Relaxed structures from a DFT study of Si on Se's site in free-standing monolayer InSe

They can include metastable forms and reference structures, such as a clean host or a free molecule. Learned potentials proposed many of the starting structures, and made any amorphous part.

A slab (In72Se71Si, charge -2), relaxed in rev-vdW-DF2:
144
Lattice="24.2958 0 0 -12.1479 21.0408 0 0 0 21" pbc="T T F"
Se 8.087 2.338 7.502
Se 12.148 2.337 7.487
Se 16.208 2.338 7.5
Se 6.057 5.835 7.506
Se 10.118 5.844 7.487
Se 14.178 5.844 7.487
Se 18.239 5.835 7.507
Se -4.043 9.342 7.501
Se 0 9.329 7.526
Se 4.043 9.342 7.501
Se 8.095 9.347 7.487
Se 16.201 9.348 7.487
Se 12.148 9.352 7.48
Se -6.073 12.859 7.486
Se -2.024 12.853 7.498
Se 2.024 12.853 7.498
Se 6.073 12.859 7.487
Se 10.125 12.863 7.486
Se 14.171 12.863 7.486
Se -8.104 16.376 7.501
Se -4.054 16.369 7.498
Se 0 16.365 7.496
Se 4.053 16.369 7.497
Se 8.104 16.375 7.5
Se 12.148 16.384 7.507
Se -6.094 19.884 7.524
Se -2.031 19.874 7.498
Se 2.029 19.874 7.497
Se 6.094 19.884 7.527
Se 4 2.346 7.566
Se 20.294 2.345 7.562
Se -2.007 5.801 7.563
Se 2.007 5.798 7.565
Se -10.153 19.91 7.565
Se 10.153 19.909 7.562
Se -0.001 2.338 7.723
In 8.083 0.003 8.795
In 12.148 0.001 8.779
In 16.211 0.004 8.794
In 20.279 0.019 8.849
In 6.034 3.488 8.804
In 10.114 3.501 8.775
In 14.182 3.501 8.775
In 18.261 3.487 8.803
In -4.012 6.989 8.804
In 0 6.977 8.85
In 4.013 6.989 8.803
In 8.078 7.002 8.778
In 12.148 7.009 8.768
In 16.217 7.002 8.778
In -6.064 10.515 8.775
In -2.02 10.506 8.795
In 2.02 10.506 8.795
In 6.064 10.515 8.775
In 10.12 10.523 8.768
In 14.176 10.523 8.768
In -8.098 14.039 8.775
In -4.05 14.027 8.779
In 0 14.023 8.783
In 4.05 14.027 8.779
In 8.098 14.039 8.774
In 12.148 14.051 8.777
In -6.084 17.546 8.794
In -2.029 17.536 8.783
In 2.028 17.536 8.783
In 6.084 17.545 8.794
In -10.126 17.578 8.804
In 10.126 17.578 8.802
In 4.018 0.018 8.85
In -0.002 0.002 9.077
In -2.024 3.506 9.076
In 2.021 3.506 9.082
In 8.093 0.004 11.602
In 12.148 0.001 11.586
In 16.201 0.004 11.601
In 6.048 3.491 11.608
In 10.122 3.501 11.579
In 14.174 3.501 11.579
In 18.248 3.489 11.607
In -4.021 7 11.608
In 4.023 7 11.607
In 8.083 7.005 11.583
In 12.148 7.011 11.573
In 16.213 7.005 11.583
In -6.068 10.522 11.579
In -2.025 10.514 11.601
In 2.026 10.515 11.601
In 6.068 10.522 11.579
In 10.121 10.522 11.573
In 14.175 10.522 11.573
In -8.094 14.031 11.579
In -4.05 14.027 11.586
In 0 14.025 11.589
In 4.05 14.027 11.585
In 8.095 14.031 11.579
In 12.148 14.045 11.582
In -6.08 17.537 11.601
In -2.027 17.535 11.589
In 2.026 17.535 11.589
In 6.08 17.536 11.601
In -10.122 17.565 11.607
In 10.121 17.565 11.606
In 4.029 0.013 11.664
In 20.27 0.013 11.663
In 0.001 6.989 11.664
In 0 0.265 11.936
In -1.796 3.376 11.936
In 1.795 3.373 11.943
Se 8.125 2.342 12.882
Se 12.148 2.339 12.871
Se 16.171 2.342 12.882
Se 6.081 5.849 12.884
Se 10.127 5.847 12.863
Se 14.169 5.847 12.862
Se 18.215 5.848 12.882
Se -4.066 9.372 12.882
Se 0 9.385 12.899
Se 4.066 9.372 12.882
Se 8.102 9.354 12.862
Se 12.148 9.352 12.86
Se 16.194 9.354 12.863
Se -6.075 12.858 12.871
Se -2.027 12.868 12.878
Se 2.027 12.868 12.878
Se 6.075 12.858 12.87
Se 10.123 12.854 12.862
Se 14.172 12.854 12.862
Se -8.089 16.341 12.881
Se 8.089 16.341 12.882
Se -4.042 16.359 12.877
Se 0 16.365 12.875
Se 4.042 16.359 12.878
Se 12.147 16.358 12.882
Se -6.045 19.855 12.9
Se -2.016 19.869 12.877
Se 2.015 19.869 12.878
Se 6.045 19.855 12.896
Se 4.13 2.323 12.966
Se 20.167 2.324 12.964
Se -2.051 5.921 12.965
Se 2.053 5.922 12.965
Se -10.071 19.811 12.964
Se 10.071 19.81 12.964
Si -0.005 2.336 13.52
